Relaxed structures: Im-3m Li(100) on P-62m Pd2Ge(10-11)

4 cells of Li(100) on 1 of Pd2Ge(10-11), with [010] along [1-210]; the film is strained by −2.9% and −4.0% in the plane and +7.1% along its normal. The learned potential PET-MAD placed the film on the substrate, for up to three pairs of terminations. DFT then relaxed up to 6 Å on each side of the interface, with the rest of the substrate held and the rest of the film rigid, and the same atoms of each slab alone.

The interface (Ge12Li28Pd24), relaxed in r2SCAN+rVV10:
64
Lattice="6.6682 0 0 3.3341 6.7447 0 0 0 36" pbc="T T F"
Pd 7.976 5.008 6.526
Pd 2.493 2.502 6.902
Ge 6.758 2.837 6.966
Ge 3.39 0.297 7.164
Pd 0.7 0.397 7.49
Ge 3.337 4.599 7.885
Pd 5.724 4.904 8.076
Pd 4.829 2.263 8.391
Pd 8.425 6.298 8.914
Pd 7.967 3.492 9.223
Pd 2.522 0.915 9.547
Ge 6.71 1.184 9.864
Pd 4.056 5.421 10.345
Ge 6.639 5.434 10.345
Ge 3.339 2.858 10.801
Pd 5.768 3.181 11.006
Pd 4.632 0.621 11.528
Pd 8.453 4.501 11.814
Pd 1.31 1.657 12.133
Pd 5.776 5.823 12.649
Ge 3.335 6.171 12.818
Pd 4.065 3.576 13.309
Ge 6.655 3.585 13.302
Ge 3.353 1.073 13.784
Pd 5.804 1.38 14.079
Pd 8.022 5.529 14.452
Pd 1.747 2.665 14.746
Pd 4.638 6.615 15.154
Pd 5.843 4.076 15.65
Ge 3.343 4.422 15.674
Pd 4.049 1.954 16.243
Ge 6.691 1.869 16.473
Ge 6.732 6.198 16.602
Pd 9.119 6.412 17.049
Pd 8.297 3.673 17.349
Pd 1.82 0.83 17.882
Li 4.552 4.817 17.922
Li 4.214 1.421 18.635
Li 6.742 2.358 19.04
Li 7.249 5.36 18.952
Li 9.73 6.407 19.613
Li 2.521 3.353 19.799
Li 2.26 0.321 20.38
Li 5.403 3.967 20.787
Li 4.239 1.73 21.99
Li 7.376 2.021 22.088
Li 7.586 5.341 22.052
Li 3.932 5.482 22.347
Li 2.433 0.289 24.03
Li 5.767 0.289 24.03
Li 2.433 3.661 24.03
Li 5.767 3.661 24.03
Li 4.099 1.979 25.841
Li 7.433 1.979 25.841
Li 4.099 5.351 25.841
Li 7.433 5.351 25.841
Li 2.433 0.299 27.672
Li 5.767 0.299 27.672
Li 2.433 3.671 27.672
Li 5.767 3.671 27.672
Li 4.099 1.988 29.626
Li 7.433 1.988 29.626
Li 4.099 5.36 29.626
Li 7.433 5.36 29.626

The strained slab of Im-3m Li(100) alone (Li28), relaxed in r2SCAN+rVV10:
28
Lattice="6.6682 0 0 3.3341 6.7447 0 0 0 25.6" pbc="T T F"
Li 4.155 1.939 7.206
Li 7.489 1.939 7.206
Li 4.155 5.312 7.206
Li 7.489 5.312 7.206
Li 2.488 0.251 9.16
Li 5.822 0.251 9.16
Li 2.488 3.623 9.16
Li 5.822 3.623 9.16
Li 4.155 1.932 10.991
Li 7.489 1.932 10.991
Li 4.155 5.304 10.991
Li 7.489 5.304 10.991
Li 2.489 0.241 12.799
Li 5.823 0.241 12.799
Li 2.489 3.614 12.799
Li 5.823 3.614 12.799
Li 4.155 1.931 14.61
Li 7.489 1.931 14.61
Li 4.155 5.304 14.61
Li 7.489 5.304 14.61
Li 2.488 0.251 16.44
Li 5.823 0.251 16.44
Li 2.488 3.624 16.44
Li 5.823 3.624 16.44
Li 4.155 1.94 18.394
Li 7.489 1.94 18.394
Li 4.155 5.312 18.394
Li 7.489 5.312 18.394

The interface (Ge12Li28Pd24), relaxed in r2SCAN+rVV10:
64
Lattice="6.6682 0 0 3.3341 6.7447 0 0 0 36" pbc="T T F"
Pd 4.64 2.196 6.577
Pd 8.419 6.139 6.764
Pd 7.927 3.254 7.071
Pd 2.421 0.708 7.446
Ge 6.672 1.088 7.559
Ge 6.496 5.173 7.779
Pd 4.021 5.271 8.053
Ge 3.269 2.84 8.509
Pd 5.752 3.099 8.883
Pd 4.614 0.602 9.265
Pd 8.371 4.563 9.496
Pd 1.336 1.669 9.882
Pd 5.783 5.803 10.231
Ge 3.335 6.155 10.467
Pd 3.995 3.637 11.038
Ge 6.676 3.632 11.051
Ge 3.326 1.024 11.494
Pd 5.776 1.377 11.703
Pd 7.979 5.544 12.182
Pd 1.778 2.67 12.522
Pd 4.646 6.543 12.799
Pd 5.758 3.956 13.349
Ge 3.333 4.348 13.472
Pd 4.037 1.652 13.963
Ge 6.67 1.688 13.962
Ge 6.646 5.971 14.51
Pd 9.132 6.249 14.79
Pd 8.003 3.7 15.124
Pd 1.675 0.857 15.554
Pd 4.739 4.851 15.901
Pd 5.841 2.281 16.225
Ge 3.372 2.629 16.222
Pd 3.994 0.17 16.937
Ge 6.523 0.127 17.247
Ge 6.778 4.38 17.319
Pd 2.546 4.532 17.619
Li 1.484 2.09 17.932
Li 4.667 2.708 18.455
Li 5.075 5.838 18.487
Li 7.895 6.052 19.162
Li 6.853 3.797 20.011
Li 6.577 0.755 20.072
Li 3.166 4.214 20.189
Li 2.988 1.153 20.269
Li 5.033 5.756 21.937
Li 4.96 2.466 22.039
Li 8.199 5.893 22.154
Li 1.523 2.498 22.25
Li 3.252 0.786 23.987
Li 6.586 0.786 23.987
Li 3.252 4.159 23.987
Li 6.586 4.159 23.987
Li 1.584 2.476 25.798
Li 4.918 2.476 25.798
Li 4.918 5.849 25.798
Li 8.252 5.849 25.798
Li 3.252 0.796 27.629
Li 6.586 0.796 27.629
Li 3.252 4.169 27.629
Li 6.586 4.169 27.629
Li 1.584 2.485 29.583
Li 4.918 2.485 29.583
Li 4.918 5.857 29.583
Li 8.252 5.857 29.583

The interface (Ge12Li28Pd24), relaxed in r2SCAN+rVV10:
64
Lattice="6.6682 0 0 3.3341 6.7447 0 0 0 36" pbc="T T F"
Pd 8.505 6.112 6.538
Pd 7.947 3.228 6.849
Pd 2.474 0.718 7.277
Ge 6.718 1.045 7.369
Ge 6.534 5.179 7.499
Pd 4.058 5.276 7.841
Ge 3.3 2.838 8.234
Pd 5.721 3.07 8.492
Pd 4.669 0.585 8.996
Pd 8.377 4.55 9.233
Pd 1.295 1.681 9.617
Pd 5.804 5.816 9.957
Ge 3.344 6.144 10.233
Pd 4.017 3.613 10.72
Ge 6.651 3.624 10.737
Ge 3.329 1.036 11.21
Pd 5.774 1.393 11.439
Pd 7.979 5.544 11.895
Pd 1.784 2.7 12.214
Pd 4.627 6.589 12.494
Pd 5.785 4.03 13.049
Ge 3.343 4.388 13.158
Pd 4.067 1.809 13.736
Ge 6.657 1.788 13.721
Ge 6.693 6.046 14.135
Pd 9.14 6.321 14.463
Pd 8.079 3.696 14.822
Pd 1.74 0.838 15.142
Pd 4.609 4.826 15.578
Pd 5.884 2.315 16.098
Ge 3.354 2.599 16.082
Pd 4.104 0.169 16.639
Ge 6.746 4.513 16.815
Ge 6.65 0.081 16.932
Pd 2.463 4.535 17.415
Pd 1.834 1.527 17.825
Li 4.958 5.575 18.319
Li 4.402 2.542 18.413
Li 7.566 6.042 18.949
Li 7.206 3.196 18.958
Li 6.51 0.613 19.674
Li 2.852 4.193 20.095
Li 2.608 1.049 20.225
Li 5.848 4.491 20.893
Li 4.572 2.322 21.991
Li 7.768 2.607 22.118
Li 7.867 6.038 22.094
Li 4.272 6.15 22.231
Li 2.783 0.923 24.017
Li 6.117 0.923 24.017
Li 2.783 4.295 24.017
Li 6.117 4.295 24.017
Li 4.449 2.613 25.828
Li 7.783 2.613 25.828
Li 4.449 5.985 25.828
Li 7.783 5.985 25.828
Li 2.783 0.933 27.658
Li 6.117 0.933 27.658
Li 2.783 4.305 27.658
Li 6.117 4.305 27.658
Li 4.449 2.622 29.612
Li 7.783 2.622 29.612
Li 4.449 5.994 29.612
Li 7.783 5.994 29.612
